Relaxed structures from a DFT study of the aqueous equilibrium [Mn(H2O)6]²⁺ + C5H7O2⁻ ⇌ [Mn(C5H7O2)(H2O)4]⁺ + 2 H2O; ligand, in any protonation state: acetylacetonate

They can include metastable forms and fragments. Learned potentials proposed many of the starting structures.

A dissolved species (5 C, 15 H, 1 Mn and 6 O atoms, charge +1, sextet), relaxed in B3LYP-D4 in a continuum of water:
27
pbc="F F F"
Mn 1.26 0.345 0.039
C -1.577 -3.054 -0.035
C -1.095 -1.624 -0.008
O 0.172 -1.459 0.008
C -2.047 -0.583 -0.002
C -1.774 0.8 0.029
C -2.927 1.773 0.038
O -0.604 1.317 0.051
H -2.671 -3.133 -0.053
H -1.187 -3.583 0.85
H -1.16 -3.56 -0.922
H -3.096 -0.876 -0.019
H -3.904 1.273 0.011
H -2.838 2.448 -0.83
H -2.863 2.401 0.942
O 2.5 2.215 0.011
O 3.176 -0.821 0.109
O 1.408 0.415 2.289
O 1.421 0.496 -2.214
H 2.307 2.854 -0.694
H 2.507 2.734 0.832
H 3.938 -0.455 -0.369
H 3.119 -1.749 -0.171
H 0.779 1.006 2.733
H 2.274 0.626 2.676
H 0.671 0.106 -2.692
H 2.21 0.091 -2.611

A dissolved species (5 C, 13 H, 1 Mn and 5 O atoms, charge +1, sextet), relaxed in B3LYP-D4 in a continuum of water:
24
pbc="F F F"
Mn -1.095 0.669 -0.633
C 3.237 -0.108 -0.639
C 1.795 -0.194 -0.21
O 0.964 0.501 -0.892
C 1.451 -1.01 0.887
C 0.156 -1.195 1.41
C -0.038 -2.109 2.591
O -0.905 -0.638 0.954
H 3.32 -0.425 -1.692
H 3.9 -0.726 -0.02
H 3.566 0.943 -0.592
H 2.262 -1.548 1.376
H 0.903 -2.551 2.943
H -0.508 -1.544 3.414
H -0.738 -2.915 2.314
O -0.995 2.823 -0.336
O -3.28 0.713 -0.323
O -1.505 0.047 -2.677
H -0.189 3.285 -0.62
H -1.737 3.38 -0.622
H -3.593 0.726 0.596
H -3.805 1.387 -0.785
H -0.82 0.196 -3.349
H -2.347 0.293 -3.095

A dissolved species (5 C, 15 H, 1 Mn and 6 O atoms, charge +1, sextet), relaxed in B3LYP-D4 in a continuum of water:
27
pbc="F F F"
Mn 0.637 -0.974 -0.623
C 1.114 2.223 2.396
C 0.437 1.343 1.376
O 1.17 0.448 0.832
C -0.929 1.553 1.091
C -1.717 0.826 0.175
C -3.171 1.193 0.009
O -1.297 -0.143 -0.547
H 1.523 1.593 3.203
H 0.438 2.972 2.827
H 1.969 2.734 1.922
H -1.425 2.355 1.636
H -3.471 2.035 0.645
H -3.794 0.315 0.248
H -3.363 1.445 -1.047
O -0.153 -2.485 -2.089
O 1.322 0.305 -2.365
O 0.319 -2.513 0.999
O 2.683 -1.859 -0.806
H 0.454 -2.774 -2.789
H -0.972 -2.238 -2.549
H 2.027 0.936 -2.145
H 0.618 0.845 -2.76
H -0.17 -2.186 1.772
H -0.14 -3.326 0.735
H 3.083 -1.87 -1.691
H 2.807 -2.755 -0.455

A dissolved species (5 C, 15 H, 1 Mn and 6 O atoms, charge +1, sextet), relaxed in B3LYP-D4 in a continuum of water:
27
pbc="F F F"
Mn -0.23 0.915 0.85
C -1.433 -3.021 -0.782
C -0.648 -1.741 -0.631
O -1.017 -0.966 0.315
C 0.416 -1.484 -1.52
C 1.246 -0.344 -1.525
C 2.341 -0.241 -2.558
O 1.151 0.637 -0.71
H -2.495 -2.776 -0.952
H -1.381 -3.591 0.16
H -1.069 -3.648 -1.607
H 0.616 -2.24 -2.279
H 3.313 -0.137 -2.047
H 2.192 0.675 -3.154
H 2.375 -1.109 -3.229
O 1.226 0.084 2.37
O 0.581 2.895 1.52
O -1.592 2.092 -0.51
O -1.844 1.079 2.404
H -2.238 0.245 2.705
H 1.544 -0.81 2.162
H -0.023 3.654 1.491
H -1.158 2.528 -1.261
H -1.628 1.568 3.215
H 1.003 2.934 2.393
H 0.903 0.029 3.284
H -2.149 2.775 -0.103

A dissolved species with 12 outer waters (5 C, 39 H, 1 Mn and 18 O atoms, charge +1, sextet), relaxed in B3LYP-D4 in a continuum of water:
63
pbc="F F F"
Mn 0.291 0.365 0.506
C 0.735 3.945 3.135
C 0.045 2.896 2.303
O 0.799 1.999 1.786
C -1.352 2.967 2.135
C -2.151 2.101 1.363
C -3.639 2.327 1.306
O -1.706 1.108 0.689
H 1.374 3.457 3.888
H 0.027 4.621 3.632
H 1.398 4.538 2.484
H -1.865 3.778 2.649
H -3.955 3.21 1.874
H -4.153 1.436 1.703
H -3.95 2.435 0.254
O -0.357 -1.272 -0.926
O 0.744 1.572 -1.329
O -0.134 -1.045 2.215
O 2.363 -0.432 0.539
H -0.021 -1.2 -1.854
H -1.337 -1.22 -0.979
H 0.981 2.527 -1.195
H 0.06 1.527 -2.041
H 0.591 -1.711 2.244
H -0.948 -1.581 2.071
H 2.738 -0.443 -0.368
H 2.362 -1.362 0.876
O 1.63 4.072 -0.801
H 2.098 4.488 -1.541
H 2.338 3.734 -0.199
O -3.111 -0.912 -0.401
H -2.988 -1.622 0.266
H -2.734 -0.101 0.025
O 1.906 -2.843 1.693
H 1.318 -3.394 1.131
H 2.49 -3.453 2.201
O 0.642 -1.031 -3.481
H 0.171 -0.18 -3.631
H 1.546 -0.778 -3.193
O 3.275 2.816 1.019
H 3.699 2.056 0.592
H 2.44 2.45 1.405
O -3.036 -0.64 -3.163
H -3.149 -0.783 -2.197
H -2.552 -1.44 -3.471
O -0.124 -3.803 0.079
H -0.148 -2.942 -0.409
H -0.129 -4.497 -0.598
O -2.24 -2.751 1.513
H -2.712 -3.308 2.15
H -1.605 -3.343 1.047
O -1.448 -2.807 -3.976
H -1.485 -3.519 -3.319
H -0.6 -2.345 -3.801
O -1.033 1.172 -3.368
H -1.246 1.835 -4.041
H -1.83 0.578 -3.293
O 3.605 -4.448 3.162
H 3.156 -5.168 3.633
H 4.269 -4.895 2.614
O 2.846 0.035 -2.148
H 3.614 0.49 -2.525
H 2.185 0.739 -1.935
